Relaxed structures from a DFT study of Co substituting for Si at the Σ3 (112)[1-10] symmetric tilt grain boundary in fluorite CoSi2

They can include metastable forms and reference structures, such as a clean host or a free molecule. Learned potentials proposed many of the starting structures, and made any amorphous part.

A periodic cell (67 Co and 131 Si atoms), relaxed in r2SCAN with the first 27 atoms held:
198
Lattice="11.276 0 0 0 9.2068 0 0 0 24.1439" pbc="T T T"
Si 0.94 2.665 0.966
Si 4.698 2.665 0.966
Si 8.457 2.665 0.966
Co 0.94 4.941 1.145
Co 4.698 4.941 1.145
Co 8.457 4.941 1.145
Si 0.94 7.253 1.174
Si 4.698 7.253 1.174
Si 8.457 7.253 1.174
Si 0.94 2.049 22.768
Si 4.698 2.049 22.768
Si 8.457 2.049 22.768
Si 0.94 6.707 22.861
Si 4.698 6.707 22.861
Si 8.457 6.707 22.861
Co 0.94 4.336 22.952
Co 4.698 4.336 22.952
Co 8.457 4.336 22.952
Si 2.819 5.311 23.992
Si 6.578 5.311 23.992
Si 10.336 5.311 23.992
Co 2.819 7.699 24.004
Co 6.578 7.699 24.004
Co 10.336 7.699 24.004
Si 2.819 0.884 24.141
Si 6.578 0.884 24.141
Si 10.336 0.884 24.141
Co 2.819 1.847 2.007
Co 6.576 1.847 2.008
Co 10.338 1.847 2.008
Si 2.819 8.719 2.094
Si 6.579 8.718 2.095
Si 10.335 8.718 2.095
Si 2.819 4.168 2.212
Si 6.578 4.169 2.214
Si 10.337 4.169 2.214
Si 0.94 1.122 3.212
Si 4.697 1.122 3.212
Si 8.456 1.122 3.204
Co 0.937 8.042 3.246
Co 4.701 8.042 3.246
Co 8.457 8.042 3.249
Si 0.939 5.7 3.271
Si 4.701 5.7 3.271
Si 8.458 5.701 3.274
Si 2.82 2.603 4.269
Si 6.574 2.603 4.273
Si 10.342 2.603 4.274
Si 2.818 7.223 4.326
Si 6.578 7.231 4.347
Si 10.335 7.231 4.347
Co 2.82 4.917 4.354
Co 6.578 4.918 4.358
Co 10.338 4.919 4.357
Co 0.948 1.855 5.393
Co 4.693 1.855 5.392
Co 8.458 1.854 5.375
Si 0.942 4.153 5.435
Si 4.698 4.153 5.435
Si 8.458 4.155 5.434
Si 0.937 8.757 5.419
Si 4.705 8.757 5.419
Si 8.459 8.757 5.428
Si 2.82 1.091 6.5
Si 6.58 1.087 6.484
Si 10.337 1.088 6.483
Si 2.821 5.672 6.524
Si 6.575 5.676 6.528
Si 10.343 5.676 6.528
Co 2.821 7.976 6.478
Co 6.58 7.983 6.516
Co 10.338 7.983 6.517
Si 0.953 2.595 7.589
Si 4.685 2.595 7.589
Si 8.457 2.61 7.566
Co 0.949 4.896 7.621
Co 4.692 4.895 7.62
Co 8.459 4.916 7.616
Si 0.94 7.199 7.588
Si 4.701 7.198 7.588
Si 8.458 7.212 7.601
Si 2.819 8.704 8.57
Co 2.819 1.804 8.747
Co 6.591 1.839 8.678
Co 10.324 1.84 8.679
Si 2.821 4.11 8.728
Si 6.584 4.141 8.697
Si 10.333 4.141 8.698
Si 6.58 8.741 8.658
Si 10.334 8.741 8.659
Si 0.874 1.071 9.752
Si 4.765 1.071 9.752
Si 8.458 1.058 9.754
Si 0.938 5.615 9.77
Si 4.7 5.615 9.769
Si 8.457 5.629 9.774
Co 0.955 7.971 9.791
Co 4.683 7.971 9.79
Co 8.456 7.981 9.808
Si 2.819 7.082 10.701
Si 6.558 7.173 10.713
Si 10.356 7.174 10.714
Co 2.82 0.198 10.776
Si 6.567 2.491 10.852
Si 10.348 2.491 10.852
Co 2.819 4.881 10.933
Co 6.573 4.877 10.896
Co 10.341 4.877 10.897
Si 2.819 2.563 10.963
Si 0.906 3.924 11.922
Si 4.733 3.925 11.921
Si 8.458 3.972 11.905
Co 1 1.6 12.014
Co 4.64 1.601 12.014
Co 8.458 1.612 12.019
Si 8.459 8.424 12.027
Si 1.075 8.456 12.046
Si 4.565 8.457 12.047
Si 6.58 6.556 13.041
Si 10.331 6.556 13.041
Si 2.818 6.306 13.051
Co 2.82 3.957 13.21
Si 6.539 1.962 13.278
Si 10.376 1.963 13.278
Co 6.593 4.287 13.251
Co 10.324 4.287 13.252
Co 0.973 7.326 14.026
Co 4.664 7.326 14.026
Co 8.456 7.405 14.055
Si 0.937 0.478 14.186
Si 4.7 0.478 14.185
Si 8.457 0.513 14.173
Si 0.966 5.009 14.27
Si 4.675 5.009 14.269
Si 8.459 5.084 14.291
Co 2.819 1.269 15.197
Si 2.82 8.147 15.203
Si 6.545 8.092 15.225
Si 10.37 8.092 15.224
Co 6.583 1.164 15.345
Co 10.331 1.163 15.345
Si 2.818 3.52 15.403
Si 6.581 3.505 15.361
Si 10.333 3.506 15.363
Si 0.948 6.615 16.297
Si 4.691 6.615 16.297
Si 8.457 6.619 16.313
Si 0.943 1.992 16.403
Si 4.696 1.991 16.403
Si 8.457 1.982 16.434
Co 0.935 4.311 16.429
Co 4.704 4.31 16.429
Co 8.457 4.297 16.428
Si 2.819 0.483 17.383
Co 2.82 7.39 17.382
Co 6.572 7.354 17.407
Co 10.343 7.356 17.406
Si 6.58 0.447 17.506
Si 10.336 0.448 17.507
Si 2.82 5.072 17.488
Si 6.581 5.053 17.497
Si 10.335 5.055 17.497
Si 0.947 8.122 18.503
Si 4.693 8.121 18.503
Si 8.457 8.111 18.51
Co 0.958 1.215 18.567
Co 4.681 1.214 18.567
Co 8.457 1.208 18.606
Si 0.94 3.517 18.579
Si 4.697 3.516 18.58
Si 8.456 3.509 18.588
Si 2.819 6.586 19.575
Si 6.576 6.574 19.592
Si 10.337 6.575 19.591
Si 2.82 1.978 19.676
Si 6.566 1.969 19.677
Si 10.348 1.971 19.677
Co 2.819 4.276 19.67
Co 6.577 4.264 19.675
Co 10.337 4.265 19.675
Si 0.945 0.443 20.71
Si 4.694 0.443 20.711
Si 8.457 0.436 20.732
Si 0.94 5.047 20.739
Si 4.699 5.047 20.738
Si 8.457 5.044 20.741
Co 0.942 7.339 20.678
Co 4.698 7.338 20.678
Co 8.458 7.335 20.682
Si 2.821 8.108 21.711
Si 6.579 8.106 21.715
Si 10.339 8.106 21.715
Si 2.819 3.579 21.828
Si 6.577 3.577 21.832
Si 10.337 3.578 21.832
Co 2.819 1.181 21.908
Co 6.575 1.179 21.906
Co 10.339 1.179 21.905

A slab (67 Co and 131 Si atoms), relaxed in r2SCAN with the first 27 atoms held:
198
Lattice="11.276 0 0 0 9.2068 0 0 0 36.63" pbc="T T F"
Si 0.942 2.056 15.955
Si 4.701 2.056 15.955
Si 8.459 2.056 15.955
Co 0.942 4.343 16.138
Co 4.701 4.343 16.138
Co 8.459 4.343 16.138
Si 0.942 6.712 16.061
Si 4.701 6.712 16.061
Si 8.459 6.712 16.061
Si 2.821 5.323 17.182
Si 6.58 5.323 17.182
Si 10.339 5.323 17.182
Co 2.821 7.716 17.198
Co 6.58 7.716 17.198
Co 10.339 7.716 17.198
Si 2.821 0.9 17.333
Si 6.58 0.9 17.333
Si 10.339 0.9 17.333
Si 0.942 2.677 18.299
Si 4.701 2.677 18.299
Si 8.459 2.677 18.299
Co 0.942 4.953 18.475
Co 4.701 4.953 18.475
Co 8.459 4.953 18.475
Si 0.942 7.269 18.515
Si 4.701 7.269 18.515
Si 8.459 7.269 18.515
Co 2.831 4.141 6.496
Co 6.59 4.141 6.496
Co 10.348 4.141 6.496
Si 2.828 6.377 6.549
Si 6.587 6.377 6.549
Si 10.346 6.377 6.549
Si 0.951 4.949 7.436
Si 4.709 4.949 7.436
Si 8.468 4.949 7.436
Co 0.949 7.262 7.413
Co 4.707 7.262 7.413
Co 8.466 7.262 7.412
Si 0.946 0.348 7.507
Si 4.704 0.348 7.507
Si 8.463 0.348 7.507
Co 2.826 1.196 8.455
Co 6.585 1.196 8.455
Co 10.343 1.196 8.455
Si 2.828 8.095 8.473
Si 6.587 8.095 8.473
Si 10.345 8.095 8.473
Si 2.823 3.446 8.588
Si 6.582 3.446 8.588
Si 10.34 3.446 8.588
Si 0.947 1.937 9.591
Si 4.705 1.937 9.591
Si 8.464 1.937 9.591
Co 0.946 4.244 9.637
Co 4.704 4.244 9.637
Co 8.463 4.244 9.636
Si 0.945 6.536 9.575
Si 4.704 6.536 9.575
Si 8.462 6.536 9.575
Si 2.824 0.434 10.635
Si 6.583 0.434 10.634
Si 10.341 0.434 10.634
Co 2.825 7.327 10.639
Co 6.584 7.327 10.638
Co 10.342 7.327 10.638
Si 2.826 5.025 10.681
Si 6.585 5.025 10.681
Si 10.343 5.025 10.681
Si 0.946 8.1 11.716
Si 4.705 8.1 11.716
Si 8.463 8.099 11.717
Co 0.945 1.18 11.766
Co 4.704 1.18 11.765
Co 8.462 1.18 11.765
Si 0.942 3.475 11.793
Si 4.7 3.475 11.793
Si 8.459 3.475 11.793
Si 2.821 6.552 12.813
Si 6.58 6.552 12.812
Si 10.338 6.552 12.812
Si 2.824 1.944 12.858
Si 6.583 1.944 12.858
Si 10.341 1.944 12.859
Co 2.822 4.245 12.864
Co 6.581 4.246 12.864
Co 10.339 4.246 12.864
Si 0.942 0.434 13.914
Si 4.701 0.434 13.914
Si 8.459 0.433 13.914
Si 0.943 5.035 13.927
Si 4.702 5.035 13.927
Si 8.46 5.035 13.927
Co 0.942 7.329 13.887
Co 4.701 7.329 13.887
Co 8.459 7.329 13.887
Si 2.822 8.108 14.909
Si 6.581 8.108 14.909
Si 10.339 8.108 14.909
Si 2.821 3.575 15.026
Si 6.58 3.575 15.026
Si 10.338 3.575 15.026
Co 2.822 1.182 15.096
Co 6.58 1.181 15.096
Co 10.339 1.181 15.097
Co 2.821 1.87 19.339
Co 6.578 1.869 19.338
Co 10.34 1.87 19.338
Si 2.822 8.742 19.428
Si 6.582 8.742 19.43
Si 10.338 8.742 19.43
Si 2.821 4.192 19.542
Si 6.579 4.193 19.543
Si 10.339 4.193 19.543
Si 8.459 1.147 20.524
Si 0.943 1.151 20.54
Si 4.7 1.151 20.54
Si 0.944 5.735 20.593
Si 4.702 5.735 20.593
Si 8.461 5.732 20.595
Co 0.94 8.073 20.582
Co 4.704 8.073 20.582
Co 8.46 8.069 20.586
Si 2.824 2.646 21.594
Si 6.575 2.645 21.595
Si 10.349 2.646 21.595
Co 2.822 4.959 21.677
Co 6.576 4.963 21.677
Co 10.345 4.963 21.677
Si 2.821 7.262 21.66
Si 6.58 7.27 21.68
Si 10.339 7.27 21.68
Co 0.953 1.906 22.711
Co 4.694 1.906 22.711
Co 8.462 1.902 22.677
Si 8.46 4.198 22.738
Si 0.943 8.81 22.749
Si 4.707 8.81 22.749
Si 0.945 4.202 22.756
Si 4.698 4.202 22.756
Si 8.463 8.809 22.757
Si 2.823 1.139 23.819
Si 6.586 1.145 23.798
Si 10.336 1.145 23.798
Si 2.826 5.728 23.842
Si 6.576 5.736 23.84
Si 10.353 5.735 23.84
Co 2.824 8.03 23.808
Co 6.581 8.043 23.846
Co 10.344 8.044 23.848
Si 0.948 2.662 24.897
Si 4.704 2.661 24.897
Si 8.464 2.678 24.855
Co 0.956 4.953 24.935
Co 4.697 4.953 24.935
Co 8.464 4.972 24.899
Si 0.944 7.257 24.911
Si 4.705 7.257 24.91
Si 8.462 7.265 24.916
Si 2.825 8.763 25.924
Co 2.826 1.845 26.049
Co 6.618 1.907 25.977
Co 10.31 1.906 25.976
Si 2.826 4.184 26.049
Si 6.596 4.215 26.004
Si 10.332 4.215 26.003
Si 6.59 8.793 26.004
Si 10.338 8.792 26.006
Si 0.869 1.161 27.012
Si 4.782 1.161 27.012
Si 8.465 5.728 27.049
Si 8.463 1.156 27.089
Si 0.942 5.747 27.072
Si 4.714 5.747 27.072
Co 8.462 8.034 27.109
Co 0.978 8.07 27.096
Co 4.672 8.069 27.091
Si 6.595 2.688 28.14
Si 10.337 2.688 28.139
Co 2.828 0.27 28.243
Si 2.83 2.739 28.205
Co 2.828 5.01 28.222
Co 6.596 4.997 28.175
Co 10.334 4.996 28.173
Si 2.825 7.189 28.181
Si 6.563 7.255 28.223
Si 10.36 7.254 28.221
Si 0.918 4.167 29.109
Si 4.737 4.166 29.11
Si 8.465 4.155 29.142
Si 8.469 8.878 29.137
Co 0.97 1.874 29.152
Co 4.688 1.871 29.153
Si 0.731 8.874 29.192
Si 4.924 8.87 29.192
Co 8.467 1.864 29.322
Si 6.525 1.316 30.245
Si 10.41 1.317 30.245

A slab (67 Co and 131 Si atoms, net moment 3.1 μB), relaxed in r2SCAN with the first 27 atoms held:
198
Lattice="11.276 0 0 0 9.2068 0 0 0 36.63" pbc="T T F"
Si 0.942 2.056 15.955
Si 4.701 2.056 15.955
Si 8.459 2.056 15.955
Co 0.942 4.343 16.138
Co 4.701 4.343 16.138
Co 8.459 4.343 16.138
Si 0.942 6.712 16.061
Si 4.701 6.712 16.061
Si 8.459 6.712 16.061
Si 2.821 5.323 17.182
Si 6.58 5.323 17.182
Si 10.339 5.323 17.182
Co 2.821 7.716 17.198
Co 6.58 7.716 17.198
Co 10.339 7.716 17.198
Si 2.821 0.9 17.333
Si 6.58 0.9 17.333
Si 10.339 0.9 17.333
Si 0.942 2.677 18.299
Si 4.701 2.677 18.299
Si 8.459 2.677 18.299
Co 0.942 4.953 18.475
Co 4.701 4.953 18.475
Co 8.459 4.953 18.475
Si 0.942 7.269 18.515
Si 4.701 7.269 18.515
Si 8.459 7.269 18.515
Co 2.831 4.141 6.496
Co 6.59 4.141 6.496
Co 10.348 4.141 6.496
Si 2.828 6.376 6.549
Si 6.587 6.376 6.549
Si 10.346 6.376 6.549
Si 0.951 4.949 7.436
Si 4.71 4.949 7.436
Si 8.468 4.949 7.436
Co 0.949 7.262 7.412
Co 4.707 7.262 7.412
Co 8.466 7.262 7.412
Si 0.946 0.347 7.507
Si 4.704 0.348 7.507
Si 8.463 0.348 7.507
Co 2.826 1.195 8.455
Co 6.585 1.195 8.455
Co 10.343 1.195 8.455
Si 2.828 8.095 8.473
Si 6.587 8.095 8.473
Si 10.346 8.095 8.473
Si 2.823 3.446 8.587
Si 6.582 3.446 8.587
Si 10.34 3.446 8.587
Si 0.947 1.936 9.59
Si 4.705 1.936 9.59
Si 8.464 1.936 9.59
Co 0.946 4.244 9.636
Co 4.704 4.244 9.636
Co 8.463 4.244 9.636
Si 0.945 6.536 9.575
Si 4.704 6.536 9.575
Si 8.462 6.536 9.575
Si 2.824 0.433 10.634
Si 6.583 0.433 10.634
Si 10.341 0.433 10.634
Co 2.825 7.327 10.639
Co 6.584 7.327 10.638
Co 10.342 7.327 10.638
Si 2.826 5.024 10.681
Si 6.584 5.024 10.681
Si 10.343 5.024 10.681
Si 0.946 8.099 11.716
Si 4.704 8.099 11.716
Si 8.463 8.099 11.716
Co 0.945 1.18 11.765
Co 4.704 1.18 11.765
Co 8.462 1.18 11.765
Si 0.942 3.475 11.793
Si 4.7 3.475 11.793
Si 8.459 3.475 11.793
Si 2.821 6.552 12.813
Si 6.579 6.552 12.812
Si 10.338 6.552 12.812
Si 2.824 1.944 12.858
Si 6.583 1.944 12.858
Si 10.341 1.944 12.858
Co 2.822 4.245 12.864
Co 6.581 4.245 12.864
Co 10.339 4.245 12.864
Si 0.942 0.434 13.914
Si 4.701 0.433 13.914
Si 8.459 0.433 13.914
Si 0.943 5.035 13.927
Si 4.702 5.035 13.927
Si 8.46 5.035 13.927
Co 0.942 7.329 13.888
Co 4.701 7.329 13.888
Co 8.459 7.329 13.887
Si 2.822 8.108 14.909
Si 6.581 8.108 14.909
Si 10.339 8.108 14.91
Si 2.821 3.575 15.026
Si 6.58 3.575 15.026
Si 10.338 3.575 15.026
Co 2.822 1.181 15.096
Co 6.58 1.181 15.097
Co 10.339 1.181 15.097
Co 2.821 1.87 19.337
Co 6.579 1.867 19.338
Co 10.339 1.867 19.337
Si 2.822 8.741 19.432
Si 6.58 8.74 19.43
Si 10.339 8.739 19.43
Si 2.821 4.193 19.542
Si 6.58 4.19 19.541
Si 10.338 4.19 19.541
Si 0.944 1.146 20.534
Si 4.699 1.147 20.535
Si 8.459 1.145 20.527
Si 0.944 5.731 20.595
Si 4.7 5.732 20.595
Si 8.46 5.731 20.593
Co 0.943 8.068 20.586
Co 4.7 8.069 20.586
Co 8.46 8.067 20.586
Si 2.822 2.64 21.594
Si 6.577 2.641 21.595
Si 10.344 2.64 21.594
Co 2.822 4.959 21.677
Co 6.58 4.96 21.673
Co 10.339 4.959 21.673
Si 2.821 7.269 21.683
Si 6.579 7.267 21.678
Si 10.339 7.266 21.678
Co 0.95 1.894 22.698
Co 4.694 1.895 22.699
Co 8.46 1.893 22.686
Si 0.942 4.189 22.743
Si 4.699 4.189 22.743
Si 8.458 4.185 22.74
Si 0.942 8.803 22.758
Si 4.702 8.803 22.757
Si 8.461 8.805 22.754
Si 2.821 1.144 23.834
Si 6.579 1.139 23.8
Si 10.339 1.138 23.8
Si 2.824 5.73 23.843
Si 6.584 5.733 23.835
Si 10.338 5.733 23.835
Co 2.822 8.042 23.849
Co 6.584 8.041 23.847
Co 10.336 8.04 23.847
Si 8.46 2.647 24.876
Si 0.935 2.655 24.881
Si 4.709 2.656 24.882
Co 8.461 4.944 24.902
Co 0.934 4.951 24.907
Co 4.712 4.952 24.907
Si 8.46 7.245 24.916
Si 0.941 7.252 24.909
Si 4.703 7.253 24.91
Co 2.822 1.905 26.012
Co 6.585 1.879 25.988
Co 10.335 1.878 25.987
Si 2.823 4.194 25.996
Si 6.59 4.188 26.001
Si 10.332 4.187 26
Si 2.821 8.791 26.005
Si 6.581 8.781 26.011
Si 10.338 8.781 26.01
Si 0.941 1.113 27.051
Si 4.702 1.114 27.053
Si 8.46 1.129 27.061
Si 0.933 5.708 27.057
Si 4.713 5.709 27.058
Si 8.461 5.701 27.052
Co 0.945 8.001 27.096
Co 4.696 8.003 27.096
Co 8.458 8.008 27.111
Si 6.601 2.658 28.143
Si 10.321 2.658 28.142
Si 2.82 7.171 28.11
Co 2.824 2.678 28.207
Co 2.823 4.946 28.168
Co 6.597 4.962 28.18
Co 10.326 4.962 28.18
Si 6.57 7.201 28.181
Si 10.344 7.201 28.182
Si 0.907 4.143 29.104
Si 4.739 4.145 29.105
Si 8.461 4.115 29.14
Si 8.463 8.846 29.14
Co 0.972 1.864 29.214
Co 4.676 1.866 29.216
Si 0.841 8.811 29.172
Si 4.806 8.811 29.174
Co 8.462 1.833 29.282
Si 2.824 0.831 30.026
Si 6.539 1.161 30.176
Si 10.385 1.163 30.176

A slab (66 Co and 132 Si atoms), relaxed in r2SCAN with the first 27 atoms held:
198
Lattice="11.276 0 0 0 9.2068 0 0 0 36.63" pbc="T T F"
Si 0.942 2.056 15.955
Si 4.701 2.056 15.955
Si 8.459 2.056 15.955
Co 0.942 4.343 16.138
Co 4.701 4.343 16.138
Co 8.459 4.343 16.138
Si 0.942 6.712 16.061
Si 4.701 6.712 16.061
Si 8.459 6.712 16.061
Si 2.821 5.323 17.182
Si 6.58 5.323 17.182
Si 10.339 5.323 17.182
Co 2.821 7.716 17.198
Co 6.58 7.716 17.198
Co 10.339 7.716 17.198
Si 2.821 0.9 17.333
Si 6.58 0.9 17.333
Si 10.339 0.9 17.333
Si 0.942 2.677 18.299
Si 4.701 2.677 18.299
Si 8.459 2.677 18.299
Co 0.942 4.953 18.475
Co 4.701 4.953 18.475
Co 8.459 4.953 18.475
Si 0.942 7.269 18.515
Si 4.701 7.269 18.515
Si 8.459 7.269 18.515
Co 2.831 4.14 6.496
Co 6.59 4.14 6.496
Co 10.348 4.14 6.496
Si 2.828 6.376 6.549
Si 6.587 6.376 6.549
Si 10.346 6.376 6.549
Si 0.951 4.948 7.436
Si 4.71 4.948 7.436
Si 8.468 4.948 7.436
Co 0.949 7.261 7.412
Co 4.708 7.261 7.413
Co 8.466 7.261 7.412
Si 0.946 0.347 7.507
Si 4.705 0.347 7.508
Si 8.463 0.347 7.507
Co 2.826 1.195 8.455
Co 6.585 1.195 8.455
Co 10.344 1.195 8.455
Si 2.828 8.094 8.473
Si 6.587 8.094 8.473
Si 10.346 8.094 8.473
Si 2.823 3.445 8.588
Si 6.582 3.445 8.588
Si 10.341 3.445 8.587
Si 0.947 1.936 9.59
Si 4.706 1.936 9.59
Si 8.464 1.936 9.59
Co 0.946 4.243 9.636
Co 4.704 4.243 9.637
Co 8.463 4.243 9.636
Si 0.945 6.536 9.575
Si 4.704 6.535 9.575
Si 8.463 6.535 9.575
Si 2.824 0.433 10.634
Si 6.583 0.433 10.634
Si 10.342 0.433 10.634
Co 2.825 7.326 10.638
Co 6.584 7.326 10.638
Co 10.342 7.326 10.638
Si 2.826 5.024 10.681
Si 6.585 5.024 10.681
Si 10.343 5.024 10.681
Si 0.946 8.099 11.716
Si 4.705 8.099 11.716
Si 8.463 8.099 11.716
Co 0.945 1.18 11.765
Co 4.704 1.179 11.765
Co 8.463 1.18 11.765
Si 0.942 3.475 11.793
Si 4.701 3.475 11.793
Si 8.459 3.475 11.793
Si 2.821 6.552 12.813
Si 6.58 6.552 12.813
Si 10.338 6.552 12.812
Si 2.824 1.944 12.858
Si 6.583 1.944 12.858
Si 10.341 1.944 12.858
Co 2.822 4.245 12.865
Co 6.581 4.245 12.864
Co 10.339 4.245 12.864
Si 0.942 0.433 13.914
Si 4.7 0.433 13.914
Si 8.459 0.433 13.914
Si 0.943 5.035 13.927
Si 4.702 5.035 13.927
Si 8.46 5.035 13.927
Co 0.942 7.328 13.887
Co 4.701 7.329 13.887
Co 8.46 7.328 13.887
Si 2.823 8.107 14.909
Si 6.581 8.107 14.909
Si 10.34 8.107 14.909
Si 2.821 3.574 15.026
Si 6.58 3.575 15.026
Si 10.338 3.574 15.026
Co 2.822 1.181 15.097
Co 6.58 1.181 15.096
Co 10.339 1.18 15.097
Co 2.822 1.867 19.335
Co 6.581 1.872 19.338
Co 10.338 1.863 19.331
Si 2.825 8.738 19.432
Si 6.577 8.741 19.428
Si 10.334 8.736 19.434
Si 2.824 4.194 19.542
Si 6.579 4.199 19.548
Si 10.337 4.187 19.535
Si 0.941 1.137 20.514
Si 8.457 1.143 20.522
Si 4.703 1.154 20.536
Si 0.947 5.727 20.593
Si 4.702 5.738 20.596
Si 8.454 5.732 20.595
Co 0.944 8.061 20.587
Co 4.706 8.076 20.592
Co 8.446 8.068 20.596
Si 2.824 2.642 21.585
Si 10.338 2.636 21.578
Si 6.583 2.654 21.592
Co 2.829 4.956 21.68
Co 6.577 4.973 21.69
Co 10.337 4.951 21.665
Si 2.828 7.269 21.688
Si 6.571 7.282 21.723
Si 10.333 7.255 21.665
Co 0.94 1.881 22.665
Co 4.707 1.923 22.698
Co 8.463 1.893 22.679
Si 0.942 4.173 22.718
Si 8.458 4.188 22.742
Si 4.705 4.227 22.781
Si 0.943 8.787 22.756
Si 4.708 8.815 22.761
Si 8.425 8.798 22.772
Si 2.818 1.124 23.762
Si 6.586 1.149 23.79
Si 10.338 1.117 23.78
Si 2.833 5.724 23.837
Si 10.336 5.714 23.826
Co 10.308 8.019 23.824
Si 6.588 5.741 23.852
Co 2.844 8.027 23.86
Co 6.551 8.051 23.934
Si 0.929 7.211 24.836
Si 0.928 2.626 24.851
Si 8.484 2.643 24.869
Si 4.729 2.707 24.867
Co 0.946 4.916 24.886
Co 8.465 4.942 24.913
Si 8.45 7.241 24.95
Co 4.717 5.026 24.985
Si 4.683 7.313 25.037
Co 2.825 1.89 25.915
Co 10.351 1.843 25.975
Co 6.62 1.873 25.976
Si 2.827 4.19 25.983
Si 6.599 4.186 26.009
Si 10.344 4.154 25.988
Si 2.799 8.778 26.008
Si 10.28 8.752 25.984
Si 6.538 8.769 26.116
Si 4.708 1.213 26.913
Si 0.964 1.051 26.992
Si 0.95 5.647 27.037
Co 0.864 7.941 26.961
Si 8.488 1.115 27.065
Si 8.492 5.65 27.081
Si 4.707 5.788 27.151
Co 8.42 7.968 27.196
Co 4.588 8.246 27.498
Si 6.644 2.62 28.14
Si 10.45 2.581 28.127
Si 2.896 2.665 28.071
Si 2.673 7.169 28.148
Co 2.848 4.941 28.164
Co 6.598 4.92 28.184
Co 10.399 4.867 28.182
Si 10.351 7.108 28.154
Si 6.534 7.174 28.242
Co 4.725 1.664 29.091
Si 1.006 4 29.12
Si 4.729 4.011 29.081
Si 8.498 4.112 29.119
Si 0.787 8.654 29.105
Co 1.216 1.645 29.186
Si 8.694 8.873 29.153
Co 8.584 1.836 29.311
Si 3.15 0.023 29.404
Si 5.306 8.544 29.924
Si 10.556 1.225 30.212
Si 6.66 1.26 30.212
